Relaxed structures from a DFT study of a Si dangling bond (backed by three Si) near the interface of HfO2/nitrided SiO2 on Si(001)

They can include metastable forms and reference structures, such as a clean host or a free molecule. Learned potentials proposed many of the starting structures, and made any amorphous part.

A periodic cell (H7Hf66N16O244Si248, charge -1), relaxed in HSE06:
581
Lattice="10.8885 10.8885 0 -10.8885 10.8885 0 0.129 1.8907 38.3862" pbc="T T T"
O 0.232 6.09 0.032
O 0.239 16.975 0.031
O 2.2 8.237 0.052
O 2.215 19.121 0.057
Si 1.678 2.206 0.285
Si -1.735 9.736 0.348
Si 9.153 9.737 0.341
Si -4.357 12.105 0.323
Si 6.529 12.106 0.316
Si 1.68 13.092 0.287
Si -0.923 4.961 0.391
Si -3.861 7.439 0.361
Si 7.029 7.439 0.353
Si -0.919 15.848 0.389
Si 3.864 4.402 0.533
Si -6.17 10.52 0.468
Si 4.715 10.522 0.459
Si 3.863 15.291 0.538
Si 1.215 7.145 0.832
Si 1.22 18.033 0.832
Si -5.338 13.992 1.541
Si 5.551 13.991 1.538
Si -8.071 11.424 1.553
Si 2.819 11.422 1.554
Si 0.069 3.242 1.673
Si -2.647 5.927 1.681
Si -5.39 8.657 1.695
Si 5.496 8.657 1.682
Si 0.07 14.129 1.673
Si -2.645 16.817 1.675
Si -0.125 8.723 1.802
Si -2.754 11.273 1.801
Si 8.135 11.275 1.79
Si -0.124 19.612 1.794
Si 2.739 5.843 1.991
Si 2.738 16.73 1.997
Si -1.319 1.837 2.989
Si -4.021 4.501 2.954
Si -9.475 10.074 2.962
Si 1.417 10.074 2.966
Si -6.759 12.739 3.02
Si -1.317 12.727 2.994
Si 4.132 12.738 3.018
Si -4.019 15.395 2.953
Si -6.737 7.315 3.108
Si 4.153 7.317 3.101
Si 1.345 4.478 3.235
Si -1.416 7.301 3.158
Si -4.067 9.917 3.186
Si 6.818 9.92 3.17
Si 1.345 15.366 3.238
Si -1.415 18.193 3.151
Si 0.064 0.503 4.375
Si -2.685 3.18 4.377
Si -5.354 5.894 4.383
Si 5.537 5.902 4.381
Si -8.158 8.684 4.389
Si 2.738 8.685 4.39
Si 5.437 11.348 4.42
Si -5.456 11.35 4.426
Si 0.07 11.393 4.379
Si -2.684 14.075 4.377
Si 2.787 3.145 4.484
Si -0.018 5.921 4.482
Si 8.166 8.617 4.544
Si 2.791 14.032 4.483
Si -0.02 16.813 4.478
Si -2.719 8.609 4.561
Si -4.058 12.718 5.741
Si 6.832 12.708 5.742
Si 1.397 1.803 5.819
Si -1.367 4.532 5.807
Si 4.151 4.564 5.759
Si 1.398 7.297 5.763
Si -6.812 10.005 5.801
Si -1.288 10.015 5.768
Si 4.089 10.006 5.801
Si 9.588 10.017 5.763
Si 1.407 12.693 5.824
Si -1.367 15.429 5.807
Si 4.151 15.446 5.764
Si 1.389 18.188 5.764
Si -4.064 7.22 5.859
Si 6.829 7.236 5.851
Si 2.775 5.925 7.105
Si 0.046 8.641 7.141
Si -2.689 11.361 7.096
Si 8.196 11.355 7.11
Si -5.402 14.079 7.126
Si 0.03 14.077 7.149
Si 5.489 14.065 7.128
Si 2.767 16.809 7.101
Si 0.021 19.528 7.135
Si 0.022 3.181 7.156
Si -2.696 5.871 7.21
Si -5.45 8.621 7.153
Si 5.453 8.632 7.16
Si -8.16 11.333 7.196
Si 2.749 11.337 7.197
Si -2.693 16.782 7.202
Si -1.36 1.807 8.5
Si 1.41 4.567 8.471
Si -6.795 7.251 8.51
Si -1.296 7.261 8.509
Si 4.113 7.255 8.511
Si -4.048 10 8.467
Si 1.396 9.962 8.534
Si 6.85 10 8.501
Si -6.778 12.733 8.499
Si -1.353 12.701 8.48
Si 4.126 12.726 8.518
Si -4.076 15.431 8.521
Si 6.817 15.393 8.535
Si 1.41 15.459 8.481
Si -1.299 18.153 8.53
Si 1.35 20.855 8.526
Si -2.697 8.619 9.823
Si 0.008 11.338 9.834
Si -5.409 11.364 9.84
Si -2.693 14.082 9.834
Si 2.751 3.221 9.859
Si 0.091 5.914 9.88
Si 2.755 8.584 9.878
Si 10.869 11.331 9.869
Si 5.495 11.369 9.882
Si 8.186 14.045 9.887
Si 2.759 14.11 9.861
Si -5.43 16.786 9.893
Si 0.088 16.797 9.901
Si 5.451 16.763 9.87
Si -2.696 19.498 9.866
Si 2.688 19.457 9.851
Si -6.833 9.961 11.1
Si 1.337 1.863 11.158
Si -1.302 4.533 11.176
Si -4.04 7.234 11.173
Si -1.32 9.944 11.19
Si 4.138 9.944 11.18
Si 1.355 12.739 11.151
Si -4.081 12.784 11.198
Si -1.308 15.411 11.187
Si -4.03 18.117 11.238
Si 1.469 7.22 11.31
Si 6.82 12.74 11.302
Si -6.815 15.468 11.28
Si 4.081 15.465 11.291
Si 1.448 18.109 11.35
Si -1.336 20.825 11.252
Si -5.525 8.545 12.425
Si -8.195 11.341 12.415
Si 2.721 11.343 12.413
Si -2.679 11.391 12.432
Si -2.625 5.899 12.534
Si 0.026 3.216 12.59
Si 0.059 8.586 12.58
Si 5.465 8.566 12.575
Si 8.182 11.305 12.582
Si -5.441 14.138 12.624
Si 0.04 14.082 12.579
Si -2.634 16.742 12.578
Si 0.023 19.451 12.648
Si 5.445 14.159 12.671
Si 2.816 5.907 12.802
Si 2.83 16.783 12.821
Si -4.185 10.045 13.536
Si 1.416 10.003 13.835
Si -6.912 12.719 13.79
Si 4.012 12.677 13.817
Si 6.854 9.9 13.901
Si -1.347 12.661 13.87
Si 9.543 12.678 13.885
Si 1.405 20.896 13.859
Si -1.255 7.217 13.969
Si -4.064 15.502 14.008
Si 6.863 15.58 14.007
Si -1.298 18.061 14.031
Si 1.351 4.535 14.094
Si 1.379 15.375 14.092
Si 4.273 7.249 14.178
Si 4.299 18.174 14.177
Si -3.056 8.461 14.7
Si -5.705 11.124 14.934
Si 5.183 11.079 15.023
Si 2.972 8.928 15.205
Si -7.883 8.965 15.213
Si -10.675 11.516 15.202
Si 0.2 11.478 15.186
Si -2.542 14.188 15.178
Si 8.336 14.215 15.168
Si -3.012 19.114 15.179
Si -4.41 6.691 15.331
Si 2.441 13.647 15.283
Si -8.455 13.703 15.276
Si -4.584 17.408 15.374
Si -0.318 5.555 15.49
Si -0.286 16.408 15.461
O -1.401 4.367 15.609
O -6.754 10.078 15.609
O 4.069 10.059 15.634
O -1.397 15.244 15.589
O -9.582 12.6 15.774
O 1.285 12.563 15.767
H -2.864 9.111 16.004
O -4.943 11.839 16.142
O 5.769 11.892 16.274
O -0.555 10.702 16.411
O -0.538 21.623 16.407
O 7.685 13.654 16.546
H -7.758 14.205 16.481
H 3.109 14.151 16.504
O 2.155 8.515 16.561
O -3.073 13.584 16.595
O 2.261 19.437 16.605
O -3.65 6.729 16.879
O -4.131 17.339 16.967
O -0.133 5.846 17.1
O -0.056 16.693 17.065
Si -3.918 12.373 17.231
Si 6.923 12.41 17.236
O 7.975 11.235 17.498
O -2.92 11.161 17.598
Si -3.018 18.694 17.614
Si -1.503 10.388 17.67
Si 9.381 10.447 17.669
O 2.232 6.262 17.85
O -6.442 7.821 17.819
O 4.345 7.824 17.75
O -1.669 8.754 17.81
O 2.295 17.159 17.848
Si 2.739 7.79 17.899
Si 2.819 18.678 17.929
O -1.693 19.763 17.907
Si -2.943 7.741 17.992
O 6.704 8.8 18.203
Si 0.82 5.683 18.404
O -4.1 8.77 18.44
O -4.868 12.912 18.419
Si 0.873 16.567 18.381
O 6.085 12.931 18.511
O 1.359 4.164 18.808
O 1.414 15.054 18.801
Si 5.397 8.235 18.91
O 10.087 11.199 18.935
O -6.72 14.853 18.855
O 4.216 14.864 18.881
O -0.799 11.03 18.988
O -2.66 17.673 18.971
Si -5.486 8.254 19.052
O -2.627 6.766 19.294
Si -5.277 14.215 19.262
Si 5.644 14.225 19.327
N 2.329 8.38 19.409
N 2.4 19.244 19.443
N -4.02 15.247 19.534
N 6.886 15.273 19.611
Si 2.759 4.237 19.652
O 0.219 6.42 19.729
Si 2.796 15.127 19.665
O 0.258 17.295 19.708
O 5.73 6.931 19.826
O 4.803 9.414 19.847
O -8.187 11.098 19.831
O 2.73 11.107 19.805
Si -3.824 16.892 19.837
O -6.075 9.461 19.933
O -5.183 6.93 19.95
Si -3.882 5.976 20.08
Si -7.673 9.608 20.213
Si 3.222 9.599 20.154
Si -1.306 11.794 20.307
Si 9.6 11.836 20.311
O -2.468 12.863 20.265
O 8.388 12.85 20.36
O 2.742 5.529 20.592
O 2.785 16.422 20.597
O -8.067 13.796 20.679
O 2.853 13.798 20.689
O 0.09 1.767 20.91
O 0.092 12.588 20.899
O -5.424 13.611 20.88
O 5.488 13.629 20.945
O -1.114 4.285 21.12
O -1.078 15.141 21.084
Hf 1.789 7.34 21.166
Hf 1.82 18.203 21.193
O -1.541 10.644 21.408
O 9.488 10.637 21.375
Hf -3.139 14.518 21.356
Hf -1.114 17.262 21.424
Hf -1.152 6.393 21.491
Hf 7.737 14.478 21.46
N -3.242 16.689 21.483
O -0.124 8.328 21.569
Hf 1.965 11.542 21.55
Hf -8.957 11.569 21.564
O -0.09 19.178 21.583
N -3.313 5.758 21.681
Si -6.809 13.679 21.714
N 2.708 9.468 21.807
Si 4.085 13.681 21.752
Si -0.287 3.094 21.884
N -8.193 9.468 21.851
Si -0.28 13.937 21.859
O -2.535 19.175 21.93
O -2.551 8.253 21.97
Si -1.273 20.137 22.144
Si -1.313 9.259 22.162
O 0.637 5.968 22.303
O 0.654 16.814 22.295
O -7.284 12.318 22.476
O 3.619 12.307 22.488
O 1.065 3.402 22.64
O 1.068 14.248 22.625
O -1.552 13.411 22.712
O 3 6.809 22.817
O 9.341 13.449 22.755
O -6.806 14.895 22.781
O 4.073 14.893 22.82
O 2.993 17.676 22.862
O 5.497 8.205 22.997
O -5.403 8.208 23.06
Hf -3.754 18.052 23.139
Hf -3.763 7.189 23.262
O -3.87 14.374 23.334
Hf 2.168 5.019 23.36
O 7.014 14.342 23.413
Hf 2.147 15.872 23.394
O -9.512 11.348 23.494
O 1.385 11.33 23.482
Hf 3.673 8.577 23.625
O -1.697 17.24 23.598
O -1.671 6.381 23.66
Hf -7.239 8.57 23.667
O -1.179 9.642 23.736
O -1.175 20.533 23.721
O 1.474 8.407 24.283
O 1.455 19.296 24.309
Hf -2.533 13.235 24.492
Hf 8.372 13.23 24.55
Hf -5.535 15.048 24.513
Hf -7.81 12.191 24.575
Hf 3.074 12.19 24.578
O -5.937 13.036 24.609
O 4.942 13.043 24.633
Hf 5.35 15.055 24.557
O -3.774 11.608 24.736
O -4.517 16.816 24.686
O -4.504 5.925 24.773
O 7.113 11.611 24.752
O 1.101 5.688 24.949
Hf 0.583 10.024 24.921
Hf 0.568 20.92 24.934
O -7.29 10.309 25.029
O 3.603 10.311 25.021
O 1.077 16.574 24.961
O -3.392 19.218 25
O 3.61 4.945 25.106
O -3.373 8.339 25.068
O -1.076 11.878 25.064
O 9.827 11.868 25.077
O -8.828 13.919 25.068
O 2.05 13.931 25.054
O 3.605 15.836 25.147
O -0.97 3.691 25.199
O -0.985 14.583 25.159
Hf -0.928 5.681 25.327
Hf -2.56 10.146 25.34
Hf 8.313 10.118 25.308
Hf -0.962 16.573 25.288
O 3.768 7.674 25.453
O 3.734 18.579 25.511
Hf 0.324 13.213 25.944
Hf 0.341 2.32 25.965
Hf 1.976 7.263 25.968
O -9.383 11.524 26.003
O 1.497 11.533 25.992
Hf 1.939 18.149 25.998
O -0.921 9.509 26.272
O -0.947 20.379 26.254
O -3.178 13.513 26.4
O 7.718 13.504 26.442
Hf -3.955 6.897 26.544
Hf -5.106 12.341 26.457
Hf 5.784 12.333 26.468
Hf -4 17.791 26.462
O -2.37 5.794 26.626
O -5.559 14.521 26.595
O 5.335 14.516 26.622
O -2.419 16.684 26.563
O 1.46 9.096 26.728
O -7.221 12.527 26.685
O 3.659 12.529 26.695
Hf -7.663 14.702 26.814
Hf 3.217 14.692 26.836
O 1.419 19.985 26.76
O 0.011 6.723 27.022
O -0.029 17.597 27.028
Hf -7.816 10.422 27.183
Hf 3.072 10.426 27.184
O -5.295 8.218 27.337
O 5.582 8.219 27.319
O -3.186 10.935 27.267
O 7.703 10.922 27.258
O -5.783 10.667 27.547
O 5.105 10.662 27.539
O 1.405 3.278 27.594
O 2.638 5.963 27.606
O -0.652 12.729 27.611
O 10.243 12.72 27.629
O 1.393 14.166 27.588
O 2.614 16.849 27.63
O -5.038 16.689 27.89
O 5.869 16.685 27.936
O -2.781 8.256 27.994
Hf -0.789 8.508 27.969
O -2.785 19.141 27.961
Hf -0.791 19.398 27.962
Hf -2.594 12.767 28.226
Hf 8.299 12.726 28.254
O -4.665 12.888 28.399
O 6.224 12.865 28.418
Hf -4.315 9.584 28.53
Hf 6.581 9.572 28.512
Hf 4.409 7.192 28.614
O 3.098 8.816 28.629
Hf 4.401 18.086 28.617
O 3.096 19.705 28.625
O -8.956 11.249 28.665
O 1.924 11.247 28.66
Hf 0.914 5.75 28.835
O -7.003 14.73 28.827
O 3.886 14.731 28.837
Hf -4.957 14.847 28.791
Hf 5.937 14.823 28.798
Hf 0.891 16.629 28.845
O -0.562 10.034 29.246
Hf -10.15 12.88 29.189
Hf 0.724 12.879 29.182
O 0.565 7.686 29.329
O -2.967 14.523 29.329
O 7.927 14.506 29.334
O 0.561 18.571 29.328
O -0.563 20.924 29.252
O -0.18 4.114 29.525
O -0.187 14.972 29.531
O -5.263 8.327 29.831
O 5.64 8.317 29.821
Hf 1.527 9.608 29.918
O -1.375 12.599 29.948
Hf 1.528 20.491 29.916
O 9.538 12.609 29.968
O 2.086 5.699 30.325
O -3.511 10.484 30.283
O 7.373 10.504 30.257
O 2.044 16.559 30.346
O -6.218 16.942 30.319
O 4.621 16.967 30.334
O -8.902 13.781 30.605
O 1.991 13.766 30.601
Hf -7.464 15.275 30.784
Hf 3.415 15.278 30.788
Hf -1.584 3.706 30.895
O 0.825 11.622 30.926
O -5.383 14.466 30.881
O 5.515 14.481 30.886
Hf -1.588 14.571 30.91
O 0.845 22.51 30.934
O -2.066 5.599 31.158
O -7.892 9.789 31.177
O 2.991 9.81 31.179
Hf -1.179 10.934 31.182
O -2.058 16.471 31.166
Hf -1.157 21.823 31.195
O 0.147 9.271 31.619
O 0.163 20.158 31.626
Hf -5.404 7.476 31.723
Hf 5.506 7.472 31.713
Si 6.704 10.678 31.828
Si -4.187 10.668 31.85
N -5.345 11.95 32.049
N 5.549 11.96 32.047
Si -4.865 13.551 32.141
Si 6.035 13.56 32.145
O -3.188 13.662 32.305
O 7.715 13.666 32.307
O 0.146 4.125 32.361
N -5.174 9.39 32.378
N 5.722 9.394 32.353
Hf -9.709 13.165 32.394
Hf 1.178 13.163 32.383
O 0.158 15.015 32.363
Si -2.415 6.396 32.523
N -0.802 12.662 32.548
Si -2.403 17.277 32.525
O -3.99 6.499 32.639
O 0.533 6.683 32.637
O -1.774 7.901 32.568
Hf -6.89 10.471 32.64
Hf 4.008 10.475 32.637
N 8.169 10.989 32.64
N 10.107 12.635 32.582
O -3.977 17.388 32.646
O 0.548 17.57 32.644
O -1.763 18.784 32.557
Si -0.177 8.147 32.723
N -2.72 10.988 32.655
Si -0.168 19.031 32.726
O 3.076 14.748 32.805
O -7.814 14.756 32.805
O 4.032 6.971 32.889
O 4.019 17.856 32.907
Si -2.313 12.497 33.278
Si 8.581 12.491 33.28
Si -0.017 5.356 33.398
Si -0.004 16.243 33.401
O 2.577 12.047 33.48
O -8.3 12.053 33.489
O -5.337 14.314 33.492
O 5.557 14.323 33.495
O -1.611 5.577 33.691
O -1.598 16.467 33.697
O 2.973 9.506 34.032
O 2.959 20.394 34.032
O 0.355 8.705 34.137
Si -6.764 14.765 34.067
Si 4.125 14.76 34.069
O 0.347 19.586 34.147
Si 3.982 6.805 34.484
Si 3.975 17.688 34.501
O 0.694 5.034 34.82
Si 1.843 8.641 34.769
O 0.705 15.918 34.824
O -6.639 16.149 34.849
Si 1.836 19.532 34.78
O -2.595 12.78 34.87
O 8.283 12.77 34.869
O -9.854 13.392 34.879
O 1.029 13.386 34.879
O 4.233 16.14 34.861
O 2.483 7.17 34.977
Si -8.396 12.631 35.019
Si 2.486 12.623 35.012
O 2.482 18.066 35.006
O -5.75 7.673 35.248
O 5.136 7.685 35.237
O -7.232 13.709 35.207
O 3.658 13.693 35.199
Si 0.431 3.767 35.791
Si 0.436 14.652 35.794
O -1.153 3.677 36.012
O -1.148 14.569 36.025
O 1.607 9.24 36.237
O 2.542 11.638 36.246
O 1.597 20.149 36.24
O -8.338 11.65 36.256
Si -2.215 13.388 36.342
Si 8.669 13.385 36.336
Si -5.751 8.31 36.729
Si 5.139 8.309 36.725
O -6.651 9.659 36.69
O 4.239 9.658 36.702
Si -8.159 10.18 36.895
Si 2.727 10.173 36.893
O 1.207 3.705 37.188
O -3.503 13.953 37.177
O 7.382 13.953 37.17
O 1.216 14.587 37.189
O -4.309 8.709 37.336
O 6.582 8.705 37.328
O -1.355 12.356 37.276
O 9.533 12.357 37.27
H -6.277 12.052 37.44
H 4.601 12.061 37.431
H -1.305 6.333 37.482
H -1.299 17.22 37.48
O 4.495 7.19 37.674
O 4.49 18.088 37.684
O 2.917 5.23 38.308
O -2.631 10.441 38.296
O 8.257 10.441 38.288
O 2.918 16.12 38.311
